Relaxed surfaces of Pb3Pt2Sn5O20 (Cmmm)

Miller indices refer to the conventional cell with roughly a = 6.7 Å, b = 6.7 Å, c = 16.2 Å. A slab's termination, or an adsorbate's site, needn't be the most stable one. Unless it was free, the lattice is the bulk crystal's, which may come from another functional.

A (100) slab (80 O, 12 Pb, 8 Pt and 20 Sn atoms), relaxed in r2SCAN:
120
Lattice="6.7631 0 0 0 16.3154 0 0 0 27.2432" pbc="T T F"
O 0 8.158 6.974
O 0 1.81 7.184
O 0 4.667 7.179
O 0 11.649 7.179
O 0 14.505 7.184
Pb 0 0 8.235
Pb 0 6.486 8.219
Pb 0 9.829 8.219
O 2.174 6.509 8.425
O 4.589 6.509 8.425
O 2.174 9.806 8.425
O 4.589 9.806 8.425
O 2.175 0 8.474
O 4.588 0 8.474
Pt 0 3.245 8.509
O 2.078 3.251 8.46
O 4.685 3.251 8.46
Pt 0 13.07 8.509
O 2.078 13.065 8.46
O 4.685 13.065 8.46
Sn 3.382 1.64 8.745
Sn 3.382 4.871 8.723
Sn 3.382 8.158 8.713
Sn 3.382 11.444 8.723
Sn 3.382 14.676 8.745
O 0 8.158 9.745
O 0 1.646 9.804
O 0 4.842 9.792
O 0 11.474 9.792
O 0 14.67 9.804
O 3.382 1.695 10.731
O 3.382 4.791 10.708
O 3.382 8.158 10.688
O 3.382 11.525 10.708
O 3.382 14.62 10.731
Sn 0 8.158 11.745
Sn 0 1.659 11.822
Sn 0 4.844 11.816
Sn 0 11.471 11.816
Sn 0 14.656 11.822
O 1.347 3.252 11.907
O 5.416 3.252 11.907
O 1.259 6.495 11.914
O 5.504 6.495 11.914
O 1.259 9.82 11.914
O 5.504 9.82 11.914
O 1.347 13.063 11.907
O 5.416 13.063 11.907
O 1.246 0 11.994
O 5.517 0 11.994
Pt 3.382 3.251 11.997
Pt 3.382 13.065 11.997
Pb 3.382 6.491 12.112
Pb 3.382 9.825 12.112
Pb 3.382 0 12.154
O 3.382 1.77 13.327
O 3.382 4.744 13.324
O 3.382 11.571 13.324
O 3.382 14.545 13.327
O 3.382 8.158 13.43
O 0 8.158 13.813
O 0 1.77 13.917
O 0 4.744 13.92
O 0 11.571 13.92
O 0 14.545 13.917
Pb 0 0 15.09
Pb 0 6.491 15.132
Pb 0 9.825 15.132
O 2.135 0 15.25
O 4.628 0 15.25
Pt 0 3.251 15.247
Pt 0 13.065 15.247
O 2.034 3.252 15.337
O 4.729 3.252 15.337
O 2.123 6.495 15.33
O 4.64 6.495 15.33
O 2.123 9.82 15.33
O 4.64 9.82 15.33
O 2.034 13.063 15.337
O 4.729 13.063 15.337
Sn 3.382 1.659 15.421
Sn 3.382 4.844 15.427
Sn 3.382 11.471 15.427
Sn 3.382 14.656 15.421
Sn 3.382 8.158 15.498
O 0 1.695 16.512
O 0 4.791 16.535
O 0 11.525 16.535
O 0 14.62 16.512
O 0 8.158 16.555
O 3.382 1.646 17.439
O 3.382 14.67 17.439
O 3.382 4.842 17.452
O 3.382 8.158 17.498
O 3.382 11.474 17.452
Sn 0 1.64 18.498
Sn 0 4.871 18.52
Sn 0 8.158 18.53
Sn 0 11.444 18.52
Sn 0 14.676 18.498
Pt 3.382 3.245 18.734
Pt 3.382 13.07 18.734
O 1.206 0 18.769
O 5.557 0 18.769
O 1.303 3.251 18.784
O 5.46 3.251 18.784
O 1.207 6.509 18.818
O 5.556 6.509 18.818
O 1.207 9.806 18.818
O 5.556 9.806 18.818
O 1.303 13.065 18.784
O 5.46 13.065 18.784
Pb 3.382 0 19.008
Pb 3.382 6.486 19.024
Pb 3.382 9.829 19.024
O 3.382 1.81 20.059
O 3.382 4.667 20.064
O 3.382 11.649 20.064
O 3.382 14.505 20.059
O 3.382 8.158 20.269

A (010) slab (80 O, 12 Pb, 8 Pt and 20 Sn atoms), relaxed in r2SCAN:
120
Lattice="6.7456 0 0 0 16.3154 0 0 0 27.2548" pbc="T T F"
O 0 6.447 7.166
O 0 9.868 7.166
O 0 0 7.27
O 0 3.246 7.262
O 0 13.069 7.262
Sn 0 8.158 8.215
O 2.069 8.158 8.307
O 4.677 8.158 8.307
Sn 0 1.648 8.43
Sn 0 4.859 8.411
Sn 0 11.456 8.411
Sn 0 14.667 8.43
O 2.106 1.731 8.517
O 4.639 1.731 8.517
O 2.106 4.765 8.5
O 4.639 4.765 8.5
O 2.106 11.551 8.5
O 4.639 11.551 8.5
O 2.106 14.584 8.517
O 4.639 14.584 8.517
Pb 3.373 0 8.636
Pb 3.373 6.49 8.634
Pb 3.373 9.825 8.634
Pt 3.373 3.248 8.661
Pt 3.373 13.067 8.661
O 0 6.544 9.696
O 0 9.771 9.696
O 0 0 9.768
O 0 3.251 9.893
O 0 13.065 9.893
O 3.373 3.252 10.607
O 3.373 13.064 10.607
O 3.373 6.52 10.744
O 3.373 9.796 10.744
O 3.373 0 10.756
Pb 0 6.485 11.804
Pb 0 9.83 11.804
Pb 0 0 11.856
O 1.319 1.732 11.93
O 5.427 1.732 11.93
Pt 0 3.248 11.891
O 1.319 4.762 11.891
O 5.427 4.762 11.891
O 1.319 11.554 11.891
O 5.427 11.554 11.891
Pt 0 13.067 11.891
O 1.319 14.583 11.93
O 5.427 14.583 11.93
Sn 3.373 1.648 12.014
Sn 3.373 4.869 12.011
O 1.363 8.158 11.965
O 5.382 8.158 11.965
Sn 3.373 11.446 12.011
Sn 3.373 14.667 12.014
Sn 3.373 8.158 12.073
O 3.373 0 13.244
O 3.373 3.259 13.276
O 3.373 6.477 13.275
O 3.373 9.839 13.275
O 3.373 13.057 13.276
O 0 0 14.01
O 0 3.259 13.978
O 0 6.477 13.98
O 0 9.839 13.98
O 0 13.057 13.978
Sn 0 1.648 15.241
Sn 0 4.869 15.244
Sn 0 8.158 15.182
Sn 0 11.446 15.244
Sn 0 14.667 15.241
O 2.054 1.732 15.325
O 4.692 1.732 15.325
O 2.009 8.158 15.29
O 4.736 8.158 15.29
O 2.054 14.583 15.325
O 4.692 14.583 15.325
Pb 3.373 0 15.399
Pt 3.373 3.248 15.364
O 2.054 4.762 15.364
O 4.692 4.762 15.364
O 2.054 11.554 15.364
O 4.692 11.554 15.364
Pt 3.373 13.067 15.364
Pb 3.373 6.485 15.451
Pb 3.373 9.83 15.451
O 0 0 16.499
O 0 6.52 16.511
O 0 9.796 16.511
O 0 3.252 16.648
O 0 13.064 16.648
O 3.373 3.251 17.362
O 3.373 13.065 17.362
O 3.373 0 17.487
O 3.373 6.544 17.558
O 3.373 9.771 17.558
Pb 0 0 18.619
Pt 0 3.248 18.594
Pb 0 6.49 18.621
Pb 0 9.825 18.621
Pt 0 13.067 18.594
O 1.266 1.731 18.737
O 5.479 1.731 18.737
O 1.266 14.584 18.737
O 5.479 14.584 18.737
Sn 3.373 1.648 18.825
O 1.267 4.765 18.754
O 5.479 4.765 18.754
Sn 3.373 4.859 18.843
Sn 3.373 11.456 18.843
O 1.267 11.551 18.754
O 5.479 11.551 18.754
Sn 3.373 14.667 18.825
O 1.304 8.158 18.948
O 5.442 8.158 18.948
Sn 3.373 8.158 19.04
O 3.373 0 19.985
O 3.373 3.246 19.992
O 3.373 13.069 19.992
O 3.373 6.447 20.088
O 3.373 9.868 20.088

A (110) slab (60 O, 9 Pb, 6 Pt and 15 Sn atoms), relaxed in r2SCAN with the first 37 atoms held:
90
Lattice="4.7761 0 0 0 16.3154 0 0 0 28.2675" pbc="T T F"
O 0.924 1.72 11.474
O 0.924 4.758 11.475
O 0.955 8.158 11.505
O 0.924 11.557 11.475
O 0.924 14.595 11.474
O 3.334 3.243 11.986
O 3.334 13.072 11.986
O 3.258 0 12.062
O 3.264 6.486 12.056
O 3.264 9.829 12.056
Sn 2.382 1.66 12.936
Sn 2.382 4.831 12.936
Sn 2.382 8.158 12.936
Sn 2.382 11.485 12.936
Sn 2.382 14.656 12.936
O 1.506 0 13.809
O 1.5 6.486 13.816
O 1.5 9.829 13.816
O 1.43 3.243 13.886
O 1.43 13.072 13.886
O 3.84 1.72 14.398
O 3.839 4.758 14.397
O 3.809 8.158 14.366
O 3.839 11.557 14.397
O 3.84 14.595 14.398
Pb 4.764 0 15.324
Pt 4.764 3.24 15.324
Pb 4.764 6.476 15.324
Pb 4.764 9.84 15.324
Pt 4.764 13.076 15.324
O 0.911 1.72 16.25
O 0.911 14.595 16.25
O 0.912 4.758 16.251
O 0.943 8.158 16.281
O 0.912 11.557 16.251
O 3.322 3.243 16.762
O 3.322 13.072 16.762
O 2.931 3.256 7.071
O 3.15 6.484 7.123
O 3.15 9.831 7.123
O 2.931 13.059 7.071
O 3.171 0 7.196
Sn 2.448 4.872 8.147
Sn 2.53 8.158 8.058
Sn 2.448 11.443 8.147
Sn 2.464 1.639 8.153
Sn 2.464 14.676 8.153
O 1.392 6.524 8.911
O 1.392 9.792 8.911
O 1.412 0 8.963
O 1.332 3.248 9.048
O 1.332 13.067 9.048
O 3.841 1.725 9.633
O 3.841 4.761 9.619
O 3.763 8.158 9.63
O 3.841 11.554 9.619
O 3.841 14.591 9.633
Pt 4.773 3.243 10.541
Pb 0.016 6.482 10.546
Pb 0.016 9.833 10.546
Pt 4.773 13.073 10.541
Pb 0.011 0 10.562
O 3.201 0 16.756
O 3.243 6.518 16.819
O 3.243 9.797 16.819
Sn 2.386 1.635 17.691
Sn 2.384 4.873 17.693
Sn 2.384 11.443 17.693
Sn 2.386 14.68 17.691
Sn 2.358 8.158 17.75
O 1.492 0 18.578
O 1.358 3.25 18.59
O 1.453 6.489 18.6
O 1.453 9.827 18.6
O 1.358 13.066 18.59
O 3.809 1.682 19.144
O 3.809 14.634 19.144
O 3.775 4.806 19.179
O 3.775 11.509 19.179
O 3.697 8.158 19.278
Pt 0.005 3.248 20.001
Pt 0.005 13.067 20.001
Pb 0.064 0 20.187
Pb 0.036 6.488 20.214
Pb 0.036 9.827 20.214
O 0.772 1.816 21.054
O 0.735 4.669 21.084
O 0.735 11.647 21.084
O 0.772 14.5 21.054
O 0.734 8.158 21.292

A (021) slab (80 O, 12 Pb, 8 Pt and 20 Sn atoms), relaxed in r2SCAN with the first 54 atoms held:
120
Lattice="6.7456 0 0 -3.3728 16.6621 0 0 0 28.8654" pbc="T T F"
Sn 0 11.932 11.516
O -2.064 12.003 11.531
O 2.064 12.003 11.531
O 0 6.785 11.722
O 3.373 3.449 11.838
Pt 3.373 13.49 11.839
O -2.065 14.977 12.147
O 2.065 14.977 12.147
Sn 0 15.037 12.16
O 0 10.058 12.4
Pb 0 0 12.496
O 3.373 6.604 12.593
Sn 3.373 1.625 12.833
O 1.308 1.685 12.846
O 5.438 1.685 12.846
Pt 0 3.172 13.154
O 0 13.213 13.155
O 3.373 9.878 13.271
O 1.309 4.659 13.462
Sn 3.373 4.73 13.477
O 5.437 4.659 13.462
O 0 16.411 13.708
Pb 0 6.341 13.811
O 3.373 13.073 13.832
O -1.352 7.988 14.152
O 1.352 7.988 14.152
Sn 3.373 7.988 14.152
O 3.373 2.903 14.472
Pb 0 9.635 14.493
O 3.373 16.227 14.596
Sn 3.373 11.246 14.827
O -1.309 11.317 14.842
O 1.309 11.317 14.842
O 3.373 6.098 15.033
O 0 2.762 15.149
Pt 0 12.803 15.15
O -1.308 14.291 15.458
O 1.308 14.291 15.458
Sn 3.373 14.351 15.471
O 3.373 9.372 15.711
Pb 0 15.976 15.808
O 0 5.918 15.904
Sn 0 0.939 16.144
O 2.065 0.998 16.157
O 4.681 0.998 16.157
Pt 3.373 2.486 16.465
O 3.373 12.527 16.466
O 0 9.191 16.582
Sn 0 4.044 16.788
O 2.064 3.973 16.773
O 4.682 3.973 16.773
O 3.373 15.725 17.019
Pb 3.373 5.654 17.122
O 0 12.387 17.144
O 3.373 14.401 7.335
O 0 0.995 7.934
O -1.314 12.84 8.006
O 1.314 12.84 8.006
Sn 3.373 12.723 8.41
O 0 4.137 8.639
Pt 0 14.053 8.581
Sn 3.373 15.841 8.75
O -1.289 15.613 8.803
O 1.289 15.613 8.803
O 3.373 10.875 8.963
Pb 3.373 0.632 9.199
O 0 7.296 9.217
Sn 0 2.336 9.442
O 2.109 2.371 9.484
O 4.637 2.371 9.484
Pt 3.373 3.831 9.926
O 0 10.648 9.959
O 3.373 14.019 9.957
O 2.112 5.347 10.082
O 4.634 5.347 10.082
Sn 0 5.492 10.09
O 0 0.459 10.419
Pb 3.373 7.037 10.529
O 0 13.806 10.513
Sn 0 8.734 10.632
O 2.047 8.668 10.734
O 4.698 8.668 10.734
Pb 3.373 10.342 11.028
O 0 3.585 11.211
O 3.373 0.255 11.287
Sn 0 7.318 17.465
O 2.011 7.275 17.493
O 4.735 7.275 17.493
O 0 2.205 17.811
O 0 15.511 17.887
Pb 3.373 8.878 17.964
Sn 0 10.568 18.147
O -2.094 10.608 18.197
O 2.094 10.608 18.197
O 3.373 2.043 18.425
O 0 5.404 18.374
Pt 3.373 12.111 18.364
O -2.102 13.563 18.824
O 2.102 13.563 18.824
Sn 0 13.631 18.905
O 3.373 5.085 19.138
O 0 8.678 19.058
Pb 3.373 15.28 19.09
Sn 3.373 0.163 19.526
O 1.268 0.293 19.523
O 5.477 0.293 19.523
Pt 0 1.816 19.716
O 0 11.801 19.712
O 3.373 8.265 20.044
O 1.259 3.256 20.194
Sn 3.373 3.251 20.197
O 5.487 3.256 20.194
O 0 14.995 20.371
Pb 0 5.014 20.465
Sn 3.373 6.387 20.68
O 3.373 1.462 21.02
O 1.341 6.566 21.061
O 5.404 6.566 21.061
Pb 0 8.403 21.226
O 3.373 4.636 21.657
